Relaxed structures: amorphous SiO2/HfO2 with an oxide layer of 75% Ti and 25% Ba

Each slab has the added oxide between SiO2 below and HfO2 above. Learned potentials melted, quenched and relaxed it. DFT then relaxed only its middle, for up to 12 steps.

A slab (Ba2Hf24O110Si24Ti6), relaxed in r2SCAN:
166
Lattice="10.5 0 0 0 10.5 0 0 0 30" pbc="T T F"
O 2.996 5.014 5.486
O 5.246 6.572 5.827
O 5.366 3.873 5.887
Si 4.455 5.193 6.189
O 7.318 8.254 6.421
O 0.257 4.085 6.45
O 7.016 1.911 6.626
Si 1.819 4.564 6.554
O 10.146 8.079 6.776
Si 5.887 7.631 6.912
O 3.101 0.407 7.007
Si 5.922 2.995 7.147
O 2.465 3.141 7.075
O 1.563 6.036 7.217
O 4.772 8.794 7.164
Si 8.675 8.676 7.259
O 8.685 10.321 7.308
O 2.119 8.527 7.593
Si 8.118 1.306 7.66
Si 0.922 7.451 7.656
Si 3.418 9.474 7.74
Si 3.167 1.871 7.755
O 9.255 2.443 7.771
O 4.248 5.209 7.847
O 4.739 2.2 7.903
Si 10.026 3.853 7.904
O 6.521 4.073 8.238
O 9.201 5.213 8.304
O 6.17 6.789 8.285
O 8.483 7.932 8.685
Si 5.619 5.339 8.757
O 7.323 1.287 9.074
O 0.644 3.569 9.058
O 0.328 7.123 9.15
O 2.486 1.594 9.211
Si 9.276 6.598 9.203
O 3.622 9.763 9.343
Si 1.781 2.824 10.093
O 5.113 5.411 10.271
O 3.066 3.769 10.417
Si 6.764 1.374 10.555
O 5.346 0.636 10.717
O 8.781 6.425 10.677
O 6.581 2.96 10.755
Si 4.247 9.987 10.788
Si 4.029 4.742 11.292
O 4.627 8.503 11.383
O 7.842 0.687 11.508
Ba 9.846 9.374 11.475
O 1.247 2.283 11.571
O 0.216 5.78 11.943
O 2.968 5.691 12.026
O 1.962 7.997 12.015
O 3.15 10.254 11.999
Si 6.612 3.753 12.152
O 7.599 5.016 12.153
Si 9.033 5.904 12.329
O 5.029 4.155 12.446
Si 1.602 6.442 12.416
Si 3.424 8.679 12.53
O 8.871 7.48 12.871
O 9.918 1.338 13.148
Si 0.817 2.159 13.2
O 7.089 2.726 13.294
Ti 8.085 1.09 13.456
O 8.138 9.684 13.535
O 0.669 3.647 13.813
O 9.119 5.087 13.988
O 1.481 6.614 13.978
O 3.951 8.339 13.97
Si 8.062 8.183 14.117
O 6.639 7.462 14.321
O 1.722 1.427 14.369
Si 10.195 4.327 14.928
O 7.678 1.142 15.157
Ba 6.761 4.656 15.432
Ti 5.226 7.955 15.515
O 8.941 8.013 15.487
O 3.162 5.052 15.75
Ti 1.838 6.494 15.67
O 9.387 3.252 15.849
Si 1.561 1.099 15.99
O 0.45 5.298 15.968
O 0.081 0.361 16.213
O 3.426 7.528 16.276
O 5.686 9.452 16.296
O 1.018 8.052 16.43
O 2.647 0.019 16.485
Hf 8.796 1.459 16.719
O 5.792 6.673 16.748
O 4.886 3.158 16.846
Ti 9.768 8.908 16.803
O 1.76 2.47 16.955
Ti 3.322 3.948 17.081
Ti 2.786 8.866 17.286
O 8.39 10.003 17.309
O 7.164 1.691 17.864
Hf 6.204 10.142 18.186
O 1.958 4.905 18.433
O 9.672 7.965 18.448
O 9.866 1.704 18.512
O 7.08 4.756 18.484
O 4.27 8.886 18.477
O 4.477 4.782 18.583
O 1.883 8.153 18.725
O 4.859 1.176 18.751
Hf 5.888 3.023 18.833
O 9.935 4.843 18.754
Hf 5.988 6.476 18.811
O 6.864 8.286 18.756
Hf 0.654 3.206 18.851
Hf 0.666 6.554 19.108
O 7.415 10.329 19.926
O 2.299 2.897 19.968
Hf 8.47 8.419 20.123
O 2.24 10.247 20.148
Hf 8.778 1.252 20.216
O 7.493 2.939 20.23
Hf 8.487 4.75 20.171
Hf 3.299 4.853 20.221
Hf 3.531 1.166 20.271
O 7.471 6.5 20.312
Hf 3.257 8.512 20.258
O 2.12 6.49 20.52
O 4.688 6.576 20.472
O 4.771 3.14 20.624
O 10.082 3.092 20.656
O 9.95 6.638 20.668
O 9.804 10.018 20.676
O 4.7 9.993 20.777
O 3.567 1.327 22.322
O 8.818 1.328 22.311
O 3.568 4.806 22.32
O 8.818 4.805 22.312
O 3.58 8.316 22.317
O 8.831 8.316 22.308
O 0.848 1.318 22.518
O 6.096 1.318 22.517
O 0.848 4.811 22.518
O 6.097 4.811 22.517
O 0.858 8.315 22.508
O 6.106 8.315 22.505
Hf 4.979 3.065 22.808
Hf 10.231 3.064 22.801
Hf 4.992 6.564 22.799
Hf 10.244 6.562 22.794
Hf 4.991 10.066 22.801
Hf 10.244 10.065 22.793
Hf 2.321 1.316 23.909
Hf 7.574 1.317 23.9
Hf 2.323 4.811 23.908
Hf 7.574 4.811 23.901
Hf 2.329 8.313 23.901
Hf 7.581 8.314 23.893
O 1.174 3.064 24.331
O 3.617 3.067 24.29
O 6.426 3.066 24.329
O 8.868 3.066 24.28
O 1.184 6.567 24.325
O 3.626 6.563 24.272
O 6.436 6.569 24.321
O 8.876 6.563 24.263
O 1.184 10.061 24.324
O 3.625 10.067 24.273
O 6.437 10.062 24.323
O 8.876 10.068 24.262

A slab (Ba2Hf24O110Si24Ti6), relaxed in r2SCAN:
166
Lattice="10.5 0 0 0 10.5 0 0 0 29" pbc="T T F"
O 10.183 8.895 5.063
O 0.717 1.18 5.286
O 9.416 6.224 5.334
O 10.373 3.712 5.412
O 7.665 4.291 5.683
O 4.187 0.811 5.78
O 5.076 3.48 5.826
Si 9.2 7.764 5.829
Si 0.645 10.102 5.758
O 7.568 8.087 5.882
O 2.205 9.547 5.913
O 2.51 2.918 5.962
Si 9.216 4.729 5.987
Si 0.905 2.618 6.088
O 4.89 8.663 6.236
Si 3.995 2.358 6.354
Si 6.223 4.49 6.431
O 5.842 6.102 6.393
Si 3.746 9.859 6.454
Si 6.169 7.696 6.691
O 10.27 10.38 7.091
O 9.73 7.758 7.363
O 9.373 4.705 7.618
O 0.59 2.769 7.708
O 4.166 2.169 7.975
O 6.368 3.982 7.959
Si 9.988 9.17 8.105
O 3.679 10.112 8.074
O 6.127 0.39 8.256
O 6.428 7.874 8.315
Si 10.389 3.931 8.63
Si 4.596 0.791 8.737
O 0.977 9.071 8.725
O 8.571 9.499 8.782
Si 7.411 0.137 9.213
O 0.984 4.999 9.208
Si 6.888 3.324 9.368
O 7.702 1.784 9.476
O 9.916 3.121 9.949
Si 6.283 8.15 9.913
O 7.769 4.472 10.047
O 9.572 6.405 10.223
O 4.482 0.854 10.322
Si 1.271 8.868 10.343
O 5.617 3.152 10.368
Si 0.637 5.992 10.443
O 6.835 9.649 10.383
O 1.569 7.286 10.451
O 4.791 8.178 10.546
O 7.067 6.942 10.612
Si 8.182 5.83 10.818
O 2.409 9.728 11.004
O 10.389 9.248 11.198
Si 5.143 1.946 11.337
O 1.182 1.464 11.399
Ti 10.083 2.022 11.399
O 0.748 5.325 11.922
Si 4.564 8.477 12.139
O 6.418 1.415 12.153
O 8.808 0.523 12.311
Ti 2.816 0.62 12.263
O 3.933 2.249 12.341
O 8.397 5.436 12.385
Si 9.577 9.535 12.551
O 3.438 7.435 12.667
O 4.278 9.964 12.682
O 8.529 8.329 12.787
O 9.923 3.028 12.869
O 5.909 7.938 12.895
Ti 9.967 4.806 13.09
Si 7.45 0.931 13.326
Si 7.192 8.389 13.727
O 2.098 0.688 13.849
O 10.324 9.823 13.947
Si 2.85 7.175 14.117
O 7.052 10.003 14.055
O 1.418 7.885 14.261
O 7.546 2.061 14.396
Ba 5.409 3.393 14.455
O 2.85 5.583 14.492
O 10.201 5.275 14.814
O 7.276 7.5 15.068
Si 0.513 8.92 15.119
O 3.693 7.641 15.486
O 4.051 1.626 15.636
Hf 2.179 1.298 15.77
O 0.781 2.75 15.764
O 9.877 8.077 15.864
O 1.356 9.879 16.167
Ti 0.054 4.261 16.317
Ti 3.342 5.969 16.266
O 4.857 5.036 16.45
Hf 8.453 6.965 16.623
Ba 5.32 9.908 16.719
O 8.639 4.735 16.769
O 1.693 5.101 16.827
O 7.631 8.436 17.779
O 2.596 1.183 17.903
O 7.152 0.665 18.18
O 7.041 6.051 18.213
O 9.85 6.304 18.193
O 3.323 9.017 18.197
O 10.286 0.845 18.27
O 0.004 3.813 18.326
O 3.422 6.25 18.277
O 10.388 8.811 18.323
Hf 5.265 4.955 18.456
Hf 1.562 9.916 18.473
O 6.501 3.481 18.644
Hf 8.743 9.995 18.641
Ti 8.649 4.756 18.693
Hf 1.885 4.685 18.842
O 3.702 3.676 18.865
Hf 3.229 1.889 19.724
Hf 6.939 1.887 19.72
Hf 3.566 7.719 19.736
Hf 10.367 2.159 19.77
O 8.646 3.243 19.849
Hf 6.973 7.448 19.784
Hf 10.373 7.434 19.824
O 5.376 8.578 19.77
O 1.674 8.491 20.031
O 1.621 3.156 20.131
O 1.625 0.634 20.235
O 5.072 1.151 20.16
O 1.462 5.974 20.227
O 5.199 6.012 20.209
O 8.626 8.593 20.171
O 8.672 0.757 20.297
O 8.613 5.938 20.271
O 3.372 1.92 21.91
O 6.871 1.917 21.91
O 10.378 1.922 21.912
O 3.37 7.169 21.908
O 6.875 7.166 21.906
O 10.382 7.172 21.909
O 3.369 4.642 22.107
O 6.871 4.64 22.103
O 10.372 4.643 22.103
O 3.373 9.893 22.11
O 6.872 9.89 22.104
O 10.374 9.892 22.108
Hf 1.623 0.508 22.396
Hf 5.121 0.506 22.395
Hf 8.621 0.504 22.395
Hf 1.621 5.759 22.392
Hf 5.119 5.754 22.389
Hf 8.62 5.755 22.391
Hf 3.368 3.169 23.495
Hf 6.869 3.168 23.495
Hf 10.372 3.171 23.495
Hf 3.373 8.418 23.495
Hf 6.872 8.416 23.493
Hf 10.375 8.42 23.497
O 1.622 1.878 23.868
O 5.12 1.873 23.868
O 8.618 1.873 23.866
O 1.618 4.32 23.922
O 5.12 4.314 23.916
O 8.62 4.315 23.918
O 1.622 7.126 23.869
O 5.123 7.121 23.862
O 8.623 7.123 23.862
O 1.624 9.568 23.925
O 5.124 9.563 23.92
O 8.62 9.564 23.921

A slab (Ba2Hf24O110Si24Ti6), relaxed in r2SCAN:
166
Lattice="10.5 0 0 0 10.5 0 0 0 29" pbc="T T F"
O 1.71 0.561 5.241
O 2.025 3.406 5.369
O 2.77 6.049 5.631
O 9.518 6.581 5.621
O 8.828 3.955 5.68
O 4.935 7.755 5.744
O 2.35 8.626 5.749
O 10.242 9.147 5.715
Si 1.447 2 5.962
O 10.325 1.927 6.085
Si 1.227 9.735 6.084
O 7.623 1.511 6.19
Si 3.375 7.465 6.199
Si 2.111 4.739 6.345
O 7.717 8.217 6.296
Si 9.323 7.994 6.403
Si 8.882 2.516 6.457
Si 9.522 5.212 6.464
Si 6.15 8.318 6.715
O 0.576 4.932 6.843
O 5.924 9.937 6.808
Si 6.875 0.625 7.356
O 2.175 1.933 7.419
O 3.033 4.495 7.64
O 1.116 10.161 7.674
O 8.635 5.38 7.831
O 3.365 7.484 7.825
O 9.944 7.774 7.909
O 8.842 2.826 8.055
O 5.944 7.46 8.095
O 8.086 10.448 8.201
O 5.98 1.523 8.348
Si 1.67 0.915 8.572
Si 8.258 4.146 8.806
Si 4.543 7.228 8.914
O 6.67 3.954 9.03
Si 3.429 4.472 9.199
O 2.903 0.124 9.396
O 4.239 3.11 9.442
Si 5.766 2.667 9.453
O 4.436 5.736 9.53
Si 9.96 7.985 9.484
O 0.864 1.753 9.656
Si 8.068 10.313 9.834
O 4.246 8.329 10.043
O 9.271 9.318 10.025
O 0.909 8.285 10.112
O 9.19 6.762 10.165
O 8.872 4.304 10.319
O 2.243 4.465 10.264
O 6.756 9.573 10.432
O 8.307 1.201 10.633
Si 3.487 9.671 10.571
O 6.092 2.322 11
Si 9.442 5.562 11.203
Si 1.084 1.625 11.29
Si 0.743 9.199 11.508
O 0.258 0.256 11.584
O 4.596 10.322 11.578
O 0.487 5.588 11.684
O 2.378 9.245 11.707
O 2.562 1.386 11.847
Si 1.618 4.42 11.777
Si 7.371 1.715 11.894
O 0.683 3.074 11.908
Si 6.071 9.678 11.929
Ba 6.261 4.809 12.318
O 10.238 8.381 12.449
O 8.684 5.845 12.605
O 6.867 0.381 12.694
O 6.043 8.357 12.809
O 7.82 2.787 12.949
O 2.716 4.703 12.914
Ti 2.842 0.255 13.368
Ti 9.842 7.089 13.644
O 5.168 6.092 13.978
O 3.76 9.203 13.999
O 1.352 10.012 13.981
O 0.89 6.854 14.366
Ti 5.032 7.869 14.422
O 2.966 1.531 14.607
Ti 3.498 5.139 14.614
O 4.78 3.827 14.959
O 8.963 7.821 15.051
Hf 2.067 8.473 15.117
O 3.389 6.945 15.234
Ba 7.948 1.832 15.647
O 2.38 4.398 15.939
Hf 3.998 2.333 16.042
O 5.688 8.537 15.951
O 5.47 1.044 16.068
Si 9.468 8.605 16.384
O 0.59 8.81 16.491
O 8.687 10.012 16.535
O 3.091 9.41 16.572
Hf 5.139 9.91 17.297
O 9.986 3.121 17.605
O 3.424 1.063 17.744
O 3.997 3.506 17.798
O 9.117 7.868 17.789
O 7.024 3.5 17.886
Hf 1.956 4.809 17.902
O 0.137 5.731 17.953
O 3.635 6.02 18.008
O 7.138 5.982 17.978
O 7.27 0.997 18.096
Hf 1.924 10.107 18.121
O 0.022 0.377 18.218
Hf 8.792 4.593 18.32
Hf 5.453 4.862 18.413
O 6.74 9.1 18.456
Ti 8.496 10.083 18.527
O 4.045 9.133 18.862
O 1.773 3.292 19.174
O 1.599 8.479 19.201
Hf 10.49 2.089 19.319
Hf 10.48 7.296 19.385
Hf 7.304 7.454 19.396
Hf 3.688 2.196 19.451
Ti 7.016 2.201 19.487
Hf 3.44 7.392 19.485
O 5.376 1.052 19.85
O 8.751 3.351 19.827
O 5.384 6.446 19.849
O 1.972 0.85 19.866
O 8.756 0.893 19.934
O 5.427 3.563 19.886
O 1.803 6.08 19.878
O 8.863 6.051 19.895
O 8.896 8.749 19.927
O 3.589 2.049 21.55
O 0.083 2.053 21.544
O 0.088 7.299 21.54
O 3.598 7.297 21.545
O 7.104 7.304 21.549
O 7.089 2.056 21.555
O 0.093 4.77 21.741
O 3.594 4.77 21.745
O 0.091 10.025 21.734
O 3.596 10.022 21.737
O 7.094 10.026 21.744
O 7.093 4.777 21.752
Hf 1.842 0.637 22.023
Hf 5.344 0.64 22.035
Hf 8.842 0.644 22.029
Hf 1.843 5.883 22.027
Hf 5.344 5.888 22.034
Hf 8.846 5.892 22.031
Hf 0.089 3.3 23.133
Hf 3.59 3.299 23.137
Hf 7.091 3.306 23.141
Hf 0.094 8.553 23.123
Hf 3.595 8.551 23.128
Hf 7.099 8.554 23.134
O 1.835 2.003 23.498
O 5.337 2.006 23.511
O 8.842 2.011 23.507
O 1.844 7.256 23.493
O 5.349 7.257 23.504
O 8.854 7.26 23.506
O 1.845 9.697 23.548
O 1.841 4.447 23.561
O 5.338 4.449 23.566
O 8.843 4.454 23.562
O 5.344 9.697 23.558
O 8.847 9.704 23.555

A slab (Ba2Hf24O110Si24Ti6), relaxed in r2SCAN:
166
Lattice="10.5 0 0 0 10.5 0 0 0 29" pbc="T T F"
O 8.546 9.016 5.098
O 9.991 1.163 5.295
O 8.214 6.169 5.328
O 1.482 3.083 5.724
O 9.409 3.753 5.741
O 6.736 4.058 5.924
Si 7.879 7.685 5.862
Si 9.007 10.452 5.85
O 2.165 5.665 6.007
O 6.249 7.796 6.017
O 7.59 0.715 6.067
Si 10.462 2.546 6.085
Si 8.198 4.75 6.171
O 4.088 3.887 6.344
O 3.49 7.952 6.311
Si 2.477 4.132 6.492
O 5.176 10.099 6.533
Si 4.969 8.501 6.755
Si 2.273 7.023 6.905
Si 5.566 3.624 6.973
O 0.841 7.789 6.955
Si 6.334 0.602 7.085
O 9.816 9.944 7.175
O 5.664 2.043 7.285
O 8.616 7.689 7.3
O 10.492 2.224 7.667
Si 10.016 8.405 7.676
O 8.33 4.993 7.788
O 2.137 4.033 8.077
O 4.992 8.235 8.344
O 5.89 4.426 8.371
O 2.608 6.528 8.43
O 6.987 0.029 8.45
Si 10.297 1.635 9.104
Si 7.31 4.896 9.052
Si 2.115 5.177 9.228
O 10.159 8.219 9.239
O 0.669 0.321 9.325
O 8.73 1.566 9.347
O 2.95 9.683 9.716
O 0.552 5.298 9.79
Si 4.187 8.537 9.791
Si 7.614 0.533 9.865
O 8.516 4.15 10.042
O 7.098 6.212 9.961
O 0.321 2.71 10.218
O 3.017 4.62 10.439
Si 10.077 4.188 10.534
Si 1.661 10.276 10.485
O 3.562 7.364 10.618
O 8.492 9.871 10.578
Si 9.659 8.768 10.657
O 5.37 9.261 10.708
O 6.668 1.343 10.894
O 0.621 9.206 11.309
O 8.987 7.539 11.449
O 5.171 3.398 11.481
Si 7.644 6.605 11.456
O 1.943 0.934 11.558
Si 3.799 4.22 11.819
Si 6.19 2.299 12.124
O 0.013 4.078 12.098
O 6.356 7.237 12.177
Si 5.6 8.717 12.22
Ti 1.105 2.505 12.299
O 8.159 5.391 12.342
Ba 2.089 7.159 12.546
O 2.728 3.267 12.649
O 4.09 5.553 12.633
O 7.499 2.949 12.896
O 6.693 9.652 12.971
O 4.334 8.399 13.142
O 5.466 1.563 13.376
Si 7.777 4.445 13.595
O 0.503 1.658 13.767
O 6.403 4.901 14.233
Hf 5.096 6.442 14.224
O 8.898 10.013 14.594
Ba 3.119 0.79 14.655
O 8.974 4.479 14.689
Ti 7.234 9.241 14.673
O 6.665 7.591 14.911
Ti 6.509 1.688 15
Ti 9.934 0.909 15.219
O 3.953 4.997 15.161
O 8.243 2.07 15.443
O 3.7 7.425 15.377
O 6.247 10.477 15.659
O 5.486 2.64 16.057
O 0.456 10.372 16.192
O 2.611 2.67 16.317
Ti 9.144 3.707 16.358
O 10.374 2.339 16.539
Ti 3.918 3.907 16.474
O 2.917 9.684 16.546
Si 3.645 8.268 16.703
O 10.37 4.708 17.506
O 4.958 8.364 17.64
O 7.866 3.919 17.653
O 2.594 7.634 17.848
O 7.747 8.422 17.833
O 5.082 4.299 17.912
O 2.53 4.644 17.905
O 5.011 0.968 18.034
Hf 1.309 2.87 18.024
O 0.042 7.873 17.984
Hf 1.245 9.604 17.966
O 7.591 1.011 18.07
O 1.974 1.009 18.285
Hf 6.211 2.632 18.342
Hf 6.369 9.803 18.318
Hf 1.077 6.195 18.387
O 10.119 10.046 19.154
O 10.098 2.711 19.273
Hf 8.881 7.993 19.343
Hf 3.646 0.942 19.521
Hf 8.825 4.579 19.475
Hf 8.942 1.07 19.558
Hf 3.868 4.572 19.584
Hf 3.913 7.924 19.597
O 10.182 6.083 19.753
O 4.882 6.264 19.792
O 2.38 9.569 19.819
O 4.959 9.695 19.839
O 4.868 2.704 19.859
O 2.346 2.889 19.888
O 7.724 6.238 19.866
O 7.559 2.842 19.979
O 2.335 6.246 19.984
O 7.646 9.732 20.002
O 3.491 0.992 21.613
O 8.743 0.994 21.622
O 3.489 4.496 21.615
O 8.74 4.497 21.622
O 3.491 7.995 21.613
O 8.742 7.993 21.62
O 0.963 0.999 21.813
O 6.215 1.001 21.812
O 0.961 4.499 21.81
O 6.214 4.5 21.813
O 0.964 7.998 21.812
O 6.216 8 21.814
Hf 2.077 2.75 22.097
Hf 7.329 2.75 22.105
Hf 2.078 6.249 22.098
Hf 7.33 6.25 22.107
Hf 2.079 9.749 22.098
Hf 7.331 9.75 22.105
Hf 4.742 0.998 23.198
Hf 9.995 0.998 23.205
Hf 4.742 4.499 23.199
Hf 9.995 4.498 23.204
Hf 4.742 7.999 23.2
Hf 9.995 7.998 23.204
O 0.64 2.75 23.626
O 3.447 2.747 23.568
O 5.888 2.749 23.626
O 8.699 2.75 23.578
O 0.642 6.248 23.624
O 5.889 6.248 23.627
O 3.449 6.25 23.57
O 8.7 6.25 23.58
O 0.641 9.75 23.625
O 3.449 9.747 23.571
O 8.701 9.746 23.579
O 5.889 9.751 23.626

A slab (Ba2Hf24O110Si24Ti6), relaxed in r2SCAN:
166
Lattice="10.5 0 0 0 10.5 0 0 0 29" pbc="T T F"
O 1.194 2.421 5.068
O 9.444 0.815 5.428
O 3.773 2.955 5.493
O 1.853 4.984 5.451
O 1.628 7.661 5.546
O 5.391 8.342 5.702
O 7.312 9.922 5.727
O 5.031 0.62 5.842
Si 2.246 3.444 5.786
O 3.962 6.274 5.772
O 1.341 10.381 5.847
Si 0.433 1.247 5.89
O 9.752 8.802 6.016
Si 2.404 6.354 6.141
O 6.418 5.698 6.273
Si 0.856 8.887 6.284
Si 5.823 9.786 6.316
Si 8.786 10.09 6.279
Si 4.861 2.137 6.4
O 6.269 3.005 6.412
Si 5.295 6.881 6.416
Si 6.443 4.4 7.265
O 0.125 1.775 7.393
O 2.088 3.343 7.385
O 2.34 6.485 7.77
O 1.108 8.76 7.882
O 5.719 9.681 7.944
O 8.699 10.322 7.895
O 4.353 1.982 7.951
O 5.27 7.155 8.018
O 5.158 4.375 8.261
O 7.704 4.504 8.296
Si 0.986 2.712 8.373
Si 1.553 7.498 8.783
Si 5.941 8.342 8.873
O 0.121 3.906 9.021
Si 4.751 3.046 9.077
O 7.288 7.363 9.248
O 0.44 6.562 9.409
Si 9.053 10.239 9.443
Si 7.511 5.707 9.524
O 1.422 1.758 9.613
O 5.981 2.283 9.786
Si 10.428 5.18 10.046
O 2.591 8.076 9.955
O 3.596 3.526 10.066
O 9.893 9.186 10.13
O 8.251 0.916 10.155
O 5.151 8.673 10.218
O 8.87 5.473 10.312
O 3.291 0.117 10.374
O 6.388 5.135 10.576
Si 3.653 9.061 10.748
Si 2.093 1.063 10.921
Si 6.916 1.54 10.858
O 0.494 4.918 11.521
O 1.002 0.153 11.697
O 6.196 0.442 11.737
O 7.5 2.831 11.691
Si 3.507 3.598 11.694
Si 6.505 4.151 11.866
O 2.585 2.25 11.969
O 5.054 3.544 12.225
O 2.918 4.966 12.247
O 0.863 7.801 12.297
O 3.83 9.084 12.383
Si 0.578 9.372 12.668
Ti 1.526 6.082 12.81
O 7.326 4.906 13.023
Ba 9.805 3.134 13.118
O 9.512 9.632 13.06
Ti 5.317 10.273 13.282
O 4.621 1.118 13.989
O 2.724 6.861 14.018
O 1.519 9.666 13.983
O 0.699 5.202 14.217
O 7.041 9.795 14.184
Ti 2.939 8.553 14.407
Si 8.652 9.941 14.397
Si 7.103 5.247 14.601
O 7.065 6.835 14.772
O 4.738 9.127 14.819
O 9.143 0.877 14.986
O 5.718 4.56 15.053
O 0.652 2.743 15.34
O 8.404 4.561 15.343
O 8.864 8.756 15.518
Ti 1.173 4.415 15.813
Hf 6.326 8.302 15.822
O 2.92 4.384 16.173
O 2.585 8.678 16.206
Ba 3.541 1.064 16.343
O 4.796 7.027 16.485
Hf 10.097 1.559 16.672
Hf 4.817 4.833 16.762
O 7.014 9.881 17.128
Ti 8.586 4.444 17.217
O 10.496 4.973 17.183
Ti 8.849 8.769 17.348
O 6.818 4.95 17.45
O 8.745 2.694 17.512
O 4.967 2.941 17.64
O 10.127 10.302 17.562
O 7.322 7.574 17.735
O 1.265 2.167 17.792
Hf 3.348 7.784 17.767
O 10.153 7.705 17.986
O 2.132 6.23 18.39
O 4.645 9.309 18.425
O 4.723 5.877 18.702
O 2.041 9.325 18.71
O 8.729 5.376 19.014
Hf 0.129 6.039 19.085
Hf 6.653 9.49 19.085
Hf 6.773 5.997 19.232
O 8.619 9.41 19.298
O 3.487 1.234 19.477
Hf 0.131 9.453 19.49
Hf 1.836 2.471 19.604
Hf 5.158 2.566 19.565
O 3.499 3.729 19.861
Hf 3.451 9.73 20.038
O 6.09 0.715 20.061
O 1.097 4.425 20.114
Hf 3.204 5.731 20.062
O 3.463 7.725 20.125
O 0.948 0.71 20.227
O 6.257 4.191 20.169
O 6.378 7.758 20.184
O 0.653 7.641 20.267
O 4.782 2.482 21.815
O 10.033 2.483 21.814
O 4.781 5.985 21.814
O 10.031 5.985 21.812
O 4.781 9.483 21.813
O 10.032 9.485 21.812
O 2.061 2.476 22.01
O 7.31 2.478 22.011
O 2.06 5.975 22.009
O 7.31 5.976 22.012
O 2.06 9.476 22.009
O 7.31 9.476 22.009
Hf 0.947 0.726 22.298
Hf 6.197 0.726 22.297
Hf 0.947 4.226 22.298
Hf 6.197 4.228 22.299
Hf 0.948 7.726 22.296
Hf 6.197 7.726 22.298
Hf 3.533 2.475 23.4
Hf 8.784 2.477 23.399
Hf 3.532 5.976 23.399
Hf 8.784 5.976 23.398
Hf 3.533 9.475 23.398
Hf 8.783 9.476 23.398
O 2.388 0.725 23.824
O 4.829 0.728 23.77
O 7.638 0.726 23.822
O 10.079 0.731 23.771
O 2.387 4.225 23.824
O 4.828 4.23 23.77
O 7.638 4.226 23.826
O 10.079 4.232 23.768
O 2.388 7.725 23.822
O 4.828 7.731 23.771
O 7.638 7.726 23.823
O 10.079 7.731 23.768
